Relaxed structures from a DFT study of gaseous Mo(O2CH); name: (formato)molybdenum

They can include metastable forms and fragments. An ion may have rearranged or come apart. Learned potentials proposed many of the starting structures.

The neutral form of Mo(O2CH) (1 C, 1 H, 1 Mo and 2 O atoms, sextet), relaxed in ωB97X-D3(BJ):
5
pbc="F F F"
Mo -0.318 -0.542 2.025
O 1.222 -0.119 -0.088
C 0.107 0.14 -0.534
O -0.972 0.065 0.177
H -0.039 0.455 -1.579

The cation of Mo(O2CH) (1 C, 1 H, 1 Mo and 2 O atoms, charge +1, quintet), relaxed in ωB97X-D3(BJ):
5
pbc="F F F"
Mo 0.052 -1.344 1.313
O -0.354 -0.821 -0.626
C -0.015 0.381 -0.372
O 0.361 0.62 0.822
H -0.044 1.163 -1.136

The anion of Mo(O2CH) (1 C, 1 H, 1 Mo and 2 O atoms, charge -1, septet), relaxed in ωB97X-D3(BJ):
5
pbc="F F F"
Mo -0.152 -0.623 2.231
O 1.111 -0.121 0.024
C 0.038 0.157 -0.562
O -1.109 0.13 -0.059
H 0.112 0.457 -1.633
